Relaxed structures: Cmm2 V2MoO8(010) on I-4 Cu2ZnSnS4(001)

4 cells of V2MoO8(010) on 2 of Cu2ZnSnS4(001), with [001] along [110]; the film is strained by +4.4% and −4.6% in the plane and −0.4% along its normal. The learned potential PET-MAD placed the film on the substrate, for up to three pairs of terminations. DFT then relaxed up to 6 Å on each side of the interface, with the rest of the substrate held and the rest of the film rigid, and the same atoms of each slab alone.

The interface (20 Cu, 12 Mo, 96 O, 40 S, 10 Sn, 24 V and 10 Zn atoms), relaxed in r2SCAN+rVV10:
212
Lattice="5.3958 5.3958 0 -5.3958 5.3958 0 0 0 69.12" pbc="T T F"
Sn -2.011 4.812 6.82
Cu -0.123 2.827 7.739
S 1.45 4.235 7.938
S 3.944 6.588 7.939
S -4.053 4.078 8.039
S -1.204 6.821 8.021
Zn 2.673 2.724 9.11
Cu 0.039 0.102 9.21
Zn 2.616 7.963 9.194
Cu -0.026 5.345 9.272
S -1.45 4.073 10.625
S 4.023 4.155 10.555
S 1.371 6.588 10.644
S -3.949 6.685 10.61
Sn -0.009 8.102 11.935
Sn 0.007 2.693 11.952
Cu -2.689 5.389 11.994
Cu 2.738 5.356 11.988
S -3.968 4.091 13.386
S 1.427 4.091 13.386
S -1.427 6.701 13.386
S 3.968 6.701 13.386
Zn 0 0 14.685
Cu -2.698 2.698 14.685
Cu 2.698 2.698 14.685
Zn 0 5.396 14.685
S 1.305 1.427 15.985
S -1.305 3.968 15.985
S 1.305 6.823 15.985
S -1.305 9.364 15.985
Cu 0 2.698 17.378
Sn -2.698 5.396 17.378
Sn 2.698 5.396 17.378
Cu 0 8.094 17.378
S -1.27 1.393 18.77
S 1.27 4.003 18.77
S -1.27 6.789 18.77
S 1.27 9.399 18.77
Cu 0 0 20.07
Zn -2.698 2.698 20.07
Zn 2.698 2.698 20.07
Cu 0 5.396 20.07
S -1.393 4.125 21.37
S 4.003 4.125 21.37
S -4.003 6.666 21.37
S 1.393 6.666 21.37
Sn 0 2.698 22.762
Cu -2.698 5.396 22.762
Cu 2.698 5.396 22.762
Sn 0 8.094 22.762
S -3.968 4.091 24.155
S 1.427 4.091 24.155
S -1.427 6.701 24.155
S 3.968 6.701 24.155
Zn 0 0 25.454
Cu -2.698 2.698 25.454
Cu 2.698 2.698 25.454
Zn 0 5.396 25.454
S 1.305 1.427 26.754
S -1.305 3.968 26.754
S 1.305 6.823 26.754
S -1.305 9.364 26.754
Cu 0.005 2.704 28.055
Sn 2.694 5.396 28.13
Sn -2.694 5.397 28.233
Cu 0.007 8.1 28.161
S -1.23 1.418 29.425
S 1.236 3.973 29.444
S -1.199 6.829 29.641
S 1.233 9.344 29.647
Zn 2.813 2.928 30.811
Cu 5.254 5.342 30.845
Zn 2.659 7.864 30.849
Cu 0.19 5.465 30.86
S -3.966 6.742 31.981
S -1.526 4.174 32.073
S 3.529 4.656 32.177
S 1.929 6.113 32.203
Cu -3.363 4.942 33.072
Sn 0.043 2.818 33.249
O -0.62 1.476 34.56
O 0.97 3.964 34.587
O 1.124 9.598 34.577
O -0.459 6.702 34.693
O 3.473 4.638 35.72
O -2.958 7.308 35.727
O -1.83 4.539 35.775
V 3.788 6.379 35.847
O 2.331 7.297 35.755
V 2.065 3.611 35.856
V -3.361 3.686 35.851
V -1.455 6.312 35.86
O -0.893 1.368 37.302
O 1.384 3.997 37.328
O -4.064 4.071 37.336
O -0.791 6.754 37.369
O -2.231 5.223 39.142
O 3.169 5.217 39.138
O -2.593 7.934 39.177
O 2.79 7.936 39.179
Mo -1.078 1.636 39.331
O 0.073 2.93 39.285
Mo -3.73 4.344 39.319
Mo 1.674 4.322 39.331
O 0.497 5.628 39.318
O -4.91 5.654 39.316
Mo -1.058 7.042 39.312
O 0.068 8.353 39.319
O -1.092 1.369 41.146
O -3.79 4.067 41.146
O 1.606 4.067 41.146
O -1.092 6.765 41.146
V -0.958 1.685 42.892
O 0.346 2.652 42.913
V -3.656 4.383 42.892
V 1.74 4.383 42.892
O -2.352 5.35 42.913
O 3.044 5.35 42.913
V -0.958 7.081 42.892
O 0.346 8.048 42.913
O -2.332 2.711 43.256
O -5.03 5.409 43.256
O 0.365 5.409 43.256
O -2.332 8.107 43.256
O -0.983 1.362 44.871
O -3.681 4.06 44.871
O 1.715 4.06 44.871
O -0.983 6.758 44.871
V -2.306 3.034 45.24
O -1.009 4.008 45.211
V -5.004 5.732 45.24
V 0.392 5.732 45.24
O -3.707 6.706 45.211
O 1.689 6.706 45.211
V -2.306 8.43 45.24
O -1.009 9.404 45.211
O -2.442 2.719 46.982
O -5.14 5.417 46.982
O 0.256 5.417 46.982
O -2.442 8.115 46.982
Mo 0.266 0.353 48.845
O -1.079 1.432 48.847
Mo -2.432 3.051 48.845
Mo 2.964 3.05 48.845
O -3.777 4.13 48.847
O -1.042 4.098 48.842
O 1.619 4.13 48.847
Mo 0.266 5.748 48.845
O -3.74 6.796 48.842
O -1.079 6.828 48.847
O 1.656 6.796 48.842
O -1.042 9.493 48.842
O -2.441 2.718 50.704
O -5.139 5.416 50.704
O 0.257 5.416 50.704
O -2.441 8.114 50.704
V -2.307 3.034 52.45
O -1.002 4.001 52.471
V -5.005 5.732 52.45
V 0.391 5.732 52.45
O -3.7 6.699 52.471
O 1.695 6.699 52.471
V -2.307 8.43 52.45
O -1.002 9.397 52.471
O -0.984 1.362 52.814
O -3.681 4.06 52.814
O 1.714 4.06 52.814
O -0.983 6.758 52.814
O -2.332 2.711 54.429
O -5.03 5.409 54.429
O 0.366 5.409 54.429
O -2.332 8.107 54.429
V -0.957 1.685 54.798
O 0.34 2.659 54.769
V -3.655 4.383 54.798
V 1.741 4.383 54.798
O -2.358 5.357 54.769
O 3.038 5.357 54.769
V -0.957 7.081 54.798
O 0.34 8.055 54.769
O -1.093 1.37 56.541
O -3.791 4.068 56.541
O 1.605 4.068 56.541
O -1.093 6.766 56.541
Mo -1.084 1.739 58.392
O -2.437 2.816 58.391
O 0.264 2.817 58.394
Mo -3.781 4.437 58.392
Mo 1.614 4.437 58.392
O -5.135 5.514 58.391
O -2.434 5.515 58.394
O 0.261 5.514 58.391
O 2.962 5.515 58.394
Mo -1.084 7.135 58.392
O -2.437 8.212 58.391
O 0.264 8.213 58.394
O -1.085 1.357 60.248
O -3.783 4.054 60.248
O 1.613 4.054 60.248
O -1.085 6.752 60.248
V -1.088 1.515 61.991
V -3.785 4.213 61.991
V 1.61 4.213 61.991
V -1.088 6.91 61.991
O -2.39 2.478 62.315
O 0.215 2.477 62.318
O -5.088 5.176 62.315
O -2.483 5.175 62.318
O 0.308 5.176 62.315
O 2.913 5.175 62.318
O -2.39 7.874 62.315
O 0.215 7.872 62.318

The strained slab of Cmm2 V2MoO8(010) alone (12 Mo, 96 O and 24 V atoms), relaxed in r2SCAN+rVV10:
132
Lattice="5.3958 5.3958 0 -5.3958 5.3958 0 0 0 40.96" pbc="T T F"
O -3.056 4.194 6.731
O 2.339 4.193 6.731
O -1.769 6.893 6.728
O 3.629 6.894 6.728
O 0.758 2.097 7.576
O -0.188 4.793 7.572
O 0.758 7.492 7.571
O -0.187 10.189 7.572
V -0.671 1.09 7.773
V 1.242 3.788 7.775
V -0.672 6.485 7.771
V 1.242 9.183 7.775
O -1.305 1.398 9.399
O -3.523 4.096 9.404
O 1.874 4.099 9.403
O -1.303 6.795 9.399
O 0.527 2.558 11.126
O 0.027 5.256 11.139
O 0.527 7.953 11.127
O 0.027 10.652 11.139
Mo -1.036 1.805 11.224
Mo -3.804 4.504 11.225
Mo 1.592 4.504 11.225
Mo -1.036 7.201 11.224
O -2.057 3.193 11.326
O -2.788 5.895 11.311
O 2.607 5.896 11.312
O -2.057 8.588 11.326
O -1.075 1.326 13.05
O -3.773 4.024 13.05
O 1.623 4.024 13.05
O -1.075 6.721 13.05
V -0.941 1.642 14.797
O 0.363 2.608 14.817
V -3.639 4.34 14.797
V 1.757 4.34 14.797
O -2.335 5.306 14.817
O 3.061 5.306 14.817
V -0.941 7.038 14.797
O 0.363 8.004 14.817
O -2.316 2.667 15.16
O -5.013 5.365 15.16
O 0.382 5.365 15.16
O -2.316 8.063 15.16
O -0.966 1.318 16.776
O -3.664 4.016 16.776
O 1.732 4.016 16.776
O -0.966 6.714 16.776
V -2.289 2.991 17.144
O -0.992 3.965 17.116
V -4.987 5.689 17.144
V 0.409 5.689 17.144
O -3.69 6.663 17.116
O 1.706 6.663 17.116
V -2.289 8.386 17.144
O -0.992 9.361 17.116
O -2.425 2.676 18.887
O -5.123 5.374 18.887
O 0.273 5.374 18.887
O -2.425 8.072 18.887
Mo 0.283 0.309 20.75
Mo -2.415 3.007 20.75
Mo 2.981 3.007 20.75
O -1.025 4.054 20.747
Mo 0.283 5.705 20.75
O -3.723 6.752 20.747
O 1.673 6.752 20.747
O -1.025 9.45 20.747
O -1.062 1.389 20.751
O -3.76 4.087 20.751
O 1.635 4.087 20.751
O -1.062 6.785 20.751
O -2.424 2.675 22.608
O -5.122 5.372 22.608
O 0.274 5.372 22.608
O -2.424 8.07 22.608
V -2.29 2.991 24.355
O -0.986 3.957 24.375
V -4.988 5.689 24.355
V 0.408 5.689 24.355
O -3.684 6.655 24.375
O 1.712 6.655 24.375
V -2.29 8.386 24.355
O -0.986 9.353 24.375
O -0.967 1.319 24.718
O -3.665 4.016 24.718
O 1.731 4.016 24.718
O -0.967 6.714 24.718
O -2.315 2.667 26.334
O -5.013 5.365 26.334
O 0.383 5.365 26.334
O -2.315 8.063 26.334
V -0.94 1.642 26.703
O 0.357 2.616 26.674
V -3.638 4.34 26.703
V 1.758 4.34 26.703
O -2.341 5.314 26.674
O 3.055 5.314 26.674
V -0.94 7.038 26.703
O 0.357 8.011 26.674
O -1.076 1.327 28.445
O -3.774 4.025 28.445
O 1.622 4.025 28.445
O -1.076 6.723 28.445
Mo -1.067 1.695 30.296
O -2.42 2.773 30.296
O 0.281 2.774 30.298
Mo -3.765 4.393 30.296
Mo 1.631 4.393 30.296
O -5.118 5.471 30.296
O -2.417 5.472 30.298
O 0.278 5.471 30.296
O 2.979 5.472 30.298
Mo -1.067 7.091 30.296
O -2.42 8.169 30.296
O 0.281 8.17 30.298
O -1.068 1.313 32.152
O -3.766 4.011 32.152
O 1.63 4.011 32.152
O -1.068 6.709 32.152
V -1.071 1.471 33.895
V -3.769 4.169 33.895
V 1.627 4.169 33.895
V -1.071 6.867 33.895
O -2.373 2.435 34.219
O 0.231 2.433 34.223
O -5.071 5.133 34.219
O -2.466 5.131 34.223
O 0.325 5.133 34.219
O 2.929 5.131 34.223
O -2.373 7.83 34.219
O 0.232 7.829 34.223

The interface (20 Cu, 12 Mo, 96 O, 40 S, 10 Sn, 24 V and 10 Zn atoms), relaxed in r2SCAN+rVV10:
212
Lattice="5.3958 5.3958 0 -5.3958 5.3958 0 0 0 69.12" pbc="T T F"
Cu 2.668 2.717 7.08
Zn 0.033 10.752 7.253
S -1.291 3.991 7.641
S 1.276 6.786 7.636
S 1.306 1.464 8.036
S -1.312 9.31 8.032
Sn -2.445 5.202 9.228
Sn 2.458 5.595 9.218
Cu 0.237 7.917 9.25
Cu -0.228 2.874 9.253
S -1.304 1.371 10.624
S 1.247 4.002 10.622
S -1.238 6.794 10.628
S 1.303 9.428 10.62
Zn -2.701 2.701 11.93
Zn 2.698 2.699 11.902
Cu 0.001 5.392 11.945
Cu 5.391 5.397 11.914
S -1.393 4.125 13.221
S 4.003 4.125 13.221
S -4.003 6.666 13.221
S 1.393 6.666 13.221
Sn 0 2.698 14.613
Cu -2.698 5.396 14.613
Cu 2.698 5.396 14.613
Sn 0 8.094 14.613
S -3.968 4.091 16.006
S 1.427 4.091 16.006
S -1.427 6.701 16.006
S 3.968 6.701 16.006
Zn 0 0 17.305
Cu -2.698 2.698 17.305
Cu 2.698 2.698 17.305
Zn 0 5.396 17.305
S 1.305 1.427 18.605
S -1.305 3.968 18.605
S 1.305 6.823 18.605
S -1.305 9.364 18.605
Cu 0 2.698 19.998
Sn -2.698 5.396 19.998
Sn 2.698 5.396 19.998
Cu 0 8.094 19.998
S -1.27 1.393 21.39
S 1.27 4.003 21.39
S -1.27 6.789 21.39
S 1.27 9.399 21.39
Cu 0 0 22.69
Zn -2.698 2.698 22.69
Zn 2.698 2.698 22.69
Cu 0 5.396 22.69
S -1.393 4.125 23.99
S 4.003 4.125 23.99
S -4.003 6.666 23.99
S 1.393 6.666 23.99
Sn 0 2.698 25.382
Cu -2.698 5.396 25.382
Cu 2.698 5.396 25.382
Sn 0 8.094 25.382
S -3.968 4.091 26.774
S 1.427 4.091 26.774
S -1.427 6.701 26.774
S 3.968 6.701 26.774
Zn -0.001 0.001 28.103
Cu -2.699 2.701 28.086
Cu 2.687 2.691 28.077
Zn -0.003 5.393 28.117
S -1.278 9.32 29.334
S 1.269 1.459 29.353
S -1.338 3.985 29.374
S 1.337 6.8 29.363
Cu -0.018 2.749 30.818
Sn 2.725 5.323 30.787
Sn -2.732 5.446 30.799
Cu -0.01 8.009 30.798
S -1.232 1.299 32.129
S 1.17 9.491 32.109
S 1.41 3.896 32.194
S -1.496 6.961 32.186
Cu 0.021 5.496 32.363
Zn 2.604 8.042 33.075
O -1.592 3.449 34.436
O 1.339 7.14 34.354
O 1.176 1.877 34.531
O -1.426 8.745 34.542
O -4.638 4.745 35.465
O 0.692 4.722 35.484
O -1.951 5.93 35.489
V -1.062 4.441 35.613
O 3.399 5.836 35.574
V -3.722 6.245 35.616
V 1.676 6.166 35.628
V -0.975 9.776 35.642
O -1.443 3.78 37.138
O 1.221 6.889 37.112
O 1.27 1.466 37.19
O -1.363 9.113 37.206
O -3.118 5.049 38.95
O 2.285 5.039 38.898
O -0.407 5.581 38.949
O 4.962 5.59 38.965
Mo 0.862 1.349 39.065
O 0.033 2.878 39.092
Mo -1.816 3.91 39.075
Mo 3.572 3.877 39.06
Mo 0.896 6.75 39.067
O -2.67 7.755 39.12
O 2.733 7.768 39.076
O 0.059 8.267 39.12
O 1.197 1.252 40.895
O -1.501 3.95 40.895
O 3.895 3.95 40.895
O 1.197 6.648 40.895
V 0.881 1.386 42.642
V -1.817 4.084 42.642
V 3.579 4.084 42.642
V 0.881 6.782 42.642
O -0.086 2.69 42.662
O -2.784 5.388 42.662
O 2.612 5.388 42.662
O -0.086 8.086 42.662
O 2.553 2.709 43.005
O -0.145 5.407 43.005
O 5.251 5.407 43.005
O 2.553 8.105 43.005
O 1.204 1.361 44.62
O -1.494 4.059 44.62
O 3.902 4.059 44.62
O 1.204 6.757 44.62
V 2.23 2.736 44.989
O 1.256 4.033 44.961
V -0.468 5.434 44.989
V 4.928 5.434 44.989
O -1.442 6.731 44.961
O 3.954 6.731 44.961
V 2.23 8.132 44.989
O 1.256 9.429 44.961
O 2.545 2.6 46.732
O -0.153 5.298 46.732
O 5.243 5.298 46.732
O 2.545 7.996 46.732
O 1.134 1.264 48.596
Mo 2.214 2.61 48.595
O -1.564 3.962 48.596
O 1.166 4 48.592
O 3.832 3.962 48.596
Mo -0.484 5.308 48.595
Mo 4.912 5.308 48.595
O -1.531 6.698 48.592
O 1.134 6.66 48.596
O 3.864 6.698 48.592
Mo 2.214 8.006 48.595
O 1.167 9.396 48.592
O 2.546 2.601 50.453
O -0.152 5.299 50.453
O 5.244 5.299 50.453
O 2.546 7.997 50.453
V 2.23 2.735 52.2
O 1.263 4.039 52.22
V -0.468 5.433 52.2
V 4.928 5.433 52.2
O -1.435 6.737 52.22
O 3.961 6.737 52.22
V 2.23 8.131 52.2
O 1.263 9.435 52.22
O 1.204 1.36 52.563
O -1.494 4.058 52.563
O 3.902 4.058 52.563
O 1.204 6.756 52.563
O 2.553 2.71 54.179
O -0.145 5.408 54.179
O 5.251 5.407 54.179
O 2.553 8.105 54.179
V 0.881 1.387 54.547
O -0.093 2.684 54.519
V -1.817 4.085 54.547
V 3.579 4.085 54.547
O -2.791 5.382 54.519
O 2.605 5.382 54.519
V 0.881 6.783 54.547
O -0.093 8.08 54.519
O 1.196 1.251 56.29
O -1.502 3.949 56.29
O 3.894 3.949 56.29
O 1.196 6.647 56.29
Mo 0.828 1.26 58.141
O -0.251 2.608 58.143
O 2.448 2.605 58.141
Mo -1.87 3.958 58.141
Mo 3.525 3.958 58.141
O -2.949 5.306 58.143
O -0.25 5.303 58.141
O 2.447 5.306 58.143
O 5.146 5.303 58.141
Mo 0.827 6.656 58.141
O -0.251 8.004 58.143
O 2.448 8.001 58.141
O 1.21 1.259 59.997
O -1.488 3.957 59.997
O 3.908 3.957 59.997
O 1.21 6.655 59.997
V 1.052 1.256 61.74
V -1.646 3.954 61.74
V 3.749 3.954 61.74
V 1.052 6.652 61.74
O 0.089 2.559 62.068
O -2.61 2.652 62.064
O -5.308 5.35 62.064
O -2.608 5.256 62.068
O 0.088 5.35 62.064
O 2.787 5.256 62.068
O -2.61 8.048 62.064
O 0.089 7.954 62.068
